Relaxed structures from a DFT study of these cases:
- solid Ti(C5Me5)(C6H13N2)(Me)2 (C6H13N2 has SMILES CCN=C(C)[N-]CC); molecular crystal, 4 formula units per primitive cell, hypothetical packing copied from the Hf analogue
- gaseous Ti(C5Me5)(C6H13N2)(Me)2 (C6H13N2 has SMILES CCN=C(C)[N-]CC); 4 formula units per primitive cell, hypothetical packing copied from the Hf analogue

They can include metastable forms, forms that only their symmetry keeps from distorting, and reference structures, such as a clean host or a free molecule. Many lattices were held, and may come from another functional.

The crystal (TiC18H34N2), relaxed in rev-vdW-DF2 with the lattice free:
{"group": "P2_12_12_1", "cell": {"a": 8.06, "b": 14.866, "c": 15.585}, "sites": [["C", "4a", 0.0316, 0.75, 0.319], ["C", "4a", 0.0345, 0.75, 0.0721], ["C", "4a", 0.0409, 0.1487, 0.7078], ["C", "4a", 0.041, 0.3512, 0.7079], ["C", "4a", 0.048, 0.1429, 0.9118], ["C", "4a", 0.0481, 0.357, 0.9119], ["C", "4a", 0.0898, 0.7981, 0.6193], ["C", "4a", 0.0898, 0.7018, 0.6193], ["C", "4a", 0.1235, 0.2501, 0.3762], ["C", "4a", 0.1467, 0.4145, 0.3685], ["C", "4a", 0.1468, 0.0856, 0.3684], ["C", "4a", 0.1484, 0.25, 0.1579], ["C", "4a", 0.1905, 0.4231, 0.1487], ["C", "4a", 0.1906, 0.077, 0.1487], ["C", "4a", 0.1927, 0.0554, 0.4592], ["C", "4a", 0.1927, 0.4447, 0.4593], ["C", "4a", 0.2483, 0.3277, 0.1433], ["C", "4a", 0.2484, 0.1724, 0.1433], ["H", "4a", 0.0071, 0.9199, 0.781], ["H", "4a", 0.0073, 0.7503, 0.0027], ["H", "4a", 0.0073, 0.58, 0.781], ["H", "4a", 0.011, 0.422, 0.3588], ["H", "4a", 0.0111, 0.0781, 0.3587], ["H", "4a", 0.036, 0.0737, 0.8876], ["H", "4a", 0.0363, 0.4262, 0.8874], ["H", "4a", 0.0472, 0.3602, 0.9827], ["H", "4a", 0.0476, 0.1399, 0.9827], ["H", "4a", 0.062, 0.1567, 0.6379], ["H", "4a", 0.0621, 0.3431, 0.638], ["H", "4a", 0.0666, 0.8098, 0.2814], ["H", "4a", 0.0666, 0.6902, 0.2815], ["H", "4a", 0.0816, 0.0704, 0.1907], ["H", "4a", 0.0817, 0.4296, 0.1909], ["H", "4a", 0.1082, 0.7501, 0.3779], ["H", "4a", 0.1093, 0.6898, 0.0858], ["H", "4a", 0.1097, 0.81, 0.0862], ["H", "4a", 0.1318, 0.097, 0.5085], ["H", "4a", 0.132, 0.4031, 0.5086], ["H", "4a", 0.1534, 0.4482, 0.0849], ["H", "4a", 0.1539, 0.0519, 0.0848], ["H", "4a", 0.1553, 0.9848, 0.4698], ["H", "4a", 0.1553, 0.5152, 0.4699], ["H", "4a", 0.1604, 0.1562, 0.7415], ["H", "4a", 0.1605, 0.3437, 0.7416], ["H", "4a", 0.1708, 0.1683, 0.8926], ["H", "4a", 0.1709, 0.3315, 0.8928], ["H", "4a", 0.1721, 0.5603, 0.9686], ["H", "4a", 0.1721, 0.9396, 0.9686], ["H", "4a", 0.2062, 0.4605, 0.3223], ["H", "4a", 0.2065, 0.0397, 0.3222], ["H", "4a", 0.2125, 0.9689, 0.6726], ["H", "4a", 0.2125, 0.531, 0.6726], ["N", "4a", 0.201, 0.3241, 0.3488], ["N", "4a", 0.2011, 0.176, 0.3488], ["Ti", "4a", 0.1396, 0.7499, 0.7645]]}

A free molecule (18 C, 34 H, 2 N and 1 Ti atoms), relaxed in rev-vdW-DF2:
55
pbc="F F F"
H -2.68 1.356 -2.64
H -3.499 2.29 -1.364
H -2.825 3.13 -2.782
H -3.15 -1.818 1.672
H -3.49 -1.416 3.378
H -3.867 -0.243 2.093
H -3.587 1.95 1.051
H -2.341 3.215 1.019
H -2.507 2.152 2.447
H 2.684 2.172 1.858
H 1.043 1.643 2.292
H 1.295 2.667 0.864
H 3.283 2.024 -1.883
H 1.735 2.655 -1.286
H 1.774 1.578 -2.701
H 2.789 -1.3 2.953
H 1.249 -0.43 3.104
H 1.266 -2.134 2.59
H 2.231 -0.595 -3.366
H 2.246 -2.269 -2.78
H 3.722 -1.286 -2.689
H 1.808 -3.543 0.845
H 2.071 -3.578 -0.909
H 3.439 -3.284 0.185
H -0.516 2.507 -2.117
H -1.291 3.444 -0.839
H -1.06 -1.216 2.921
H -1.735 0.357 3.345
H -1.612 -0.774 -2.41
H -0.124 -1.648 -2.881
H -0.208 0.134 -3.049
H -1.823 -2.377 -0.215
H -0.327 -3.229 -0.701
H -0.607 -2.819 1.022
N -0.995 1.387 -0.449
N -1.176 0.087 1.324
C -2.66 2.3 -2.076
C -3.144 -1.008 2.415
C -2.554 2.189 1.35
C 1.718 1.834 1.444
C 2.222 1.767 -1.714
C 1.79 -1.171 2.499
C 2.623 -1.256 -2.579
C 2.366 -3.073 0.022
C -1.315 2.464 -1.359
C -1.733 -0.424 2.557
C -0.507 -0.723 -2.42
C -0.739 -2.469 -0.017
C -1.582 1.214 0.736
C 1.894 0.61 0.6
C 2.104 0.58 -0.811
C 1.912 -0.736 1.072
C 2.246 -0.781 -1.212
C 2.128 -1.598 -0.043
Ti 0.017 -0.508 -0.367

A free molecule (18 C, 34 H, 2 N and 1 Ti atoms), relaxed in rev-vdW-DF2:
55
pbc="F F F"
H -2.586 1.722 -2.519
H -3.436 2.498 -1.159
H -2.711 3.501 -2.438
H -3.211 -1.992 1.312
H -3.605 -1.815 3.044
H -3.937 -0.481 1.912
H -2.368 3.078 1.344
H -2.576 1.841 2.619
H -3.613 1.822 1.178
H 3.406 -3.324 -0.198
H 2.081 -3.422 -1.376
H 1.749 -3.66 0.35
H 1.143 -0.936 3.057
H 2.671 -1.806 2.812
H 1.146 -2.535 2.276
H 3.816 -0.888 -2.709
H 2.347 -1.842 -3.006
H 2.348 -0.097 -3.325
H 2.632 1.862 2.235
H 1.011 1.227 2.599
H 1.218 2.454 1.334
H 1.9 1.949 -2.348
H 1.77 2.79 -0.785
H 3.356 2.264 -1.385
H -0.43 2.774 -1.789
H -1.237 3.545 -0.423
H -1.161 -1.574 2.694
H -1.844 -0.063 3.297
H -1.519 -0.406 -2.557
H -0.02 -1.226 -3.086
H -0.082 0.564 -3.004
H -1.837 -2.295 -0.609
H -0.334 -3.094 -1.16
H -0.669 -2.924 0.593
N -0.966 1.452 -0.296
N -1.222 -0.073 1.276
C -2.576 2.586 -1.839
C -3.227 -1.286 2.154
C -2.59 2.019 1.535
C 2.343 -3.075 -0.366
C 1.691 -1.582 2.356
C 2.713 -0.873 -2.637
C 1.671 1.558 1.784
C 2.29 1.982 -1.319
C -1.252 2.642 -1.068
C -1.819 -0.736 2.415
C -0.414 -0.369 -2.516
C -0.761 -2.43 -0.391
C -1.599 1.127 0.832
C 2.118 -1.604 -0.207
C 1.866 -0.927 1.022
C 2.285 -0.615 -1.227
C 1.872 0.477 0.768
C 2.134 0.667 -0.622
Ti 0.028 -0.452 -0.434

A free molecule (18 C, 34 H, 2 N and 1 Ti atoms), relaxed in rev-vdW-DF2:
55
pbc="F F F"
H 1.909 2.44 2.555
H 2.968 1.113 3.093
H 3.679 2.568 2.351
H -1.272 -1.974 3.258
H -0.842 -3.706 3.349
H 0.393 -2.461 3.661
H 3.589 -1.214 1.636
H 2.552 -2.653 1.865
H 2.568 -1.36 3.082
H -3.372 1.981 -2.822
H -2.729 2.846 -1.412
H -3.759 1.416 -1.184
H -2.738 -2.275 -1.122
H -3.324 -1.6 -2.656
H -3.779 -0.839 -1.116
H 0.009 3.026 -3.392
H -0.621 3.544 -1.813
H 1.059 2.994 -1.961
H 0.114 -2.663 -3.009
H -0.617 -3.004 -1.428
H 1.066 -2.449 -1.522
H 2.388 1.167 -2.091
H 2.408 -0.586 -1.819
H 2.075 0.059 -3.442
H 2.602 2.043 0.175
H 3.647 0.713 0.677
H -1.028 -2.994 0.976
H 0.63 -3.474 1.343
H -0.466 2.281 1.924
H -1.475 2.904 0.585
H 0.312 2.997 0.481
H -1.995 0.158 2.262
H -3.106 0.64 0.946
H -2.623 -1.076 1.129
N 1.564 0.363 0.777
N 0.289 -1.407 1.058
C 2.821 1.877 2.314
C -0.483 -2.709 3.043
C 2.613 -1.565 2.001
C -2.96 1.846 -1.806
C -2.955 -1.333 -1.649
C 0.031 2.811 -2.309
C 0.064 -2.323 -1.959
C 1.898 0.222 -2.364
C 2.703 1.24 0.924
C -0.134 -2.697 1.551
C -0.534 2.38 0.824
C -2.273 -0.033 1.208
C 1.487 -0.867 1.285
C -1.749 0.968 -1.839
C -1.747 -0.456 -1.746
C -0.406 1.405 -2.042
C -0.398 -0.901 -1.886
C 0.43 0.249 -2.069
Ti -0.481 0.367 0.125
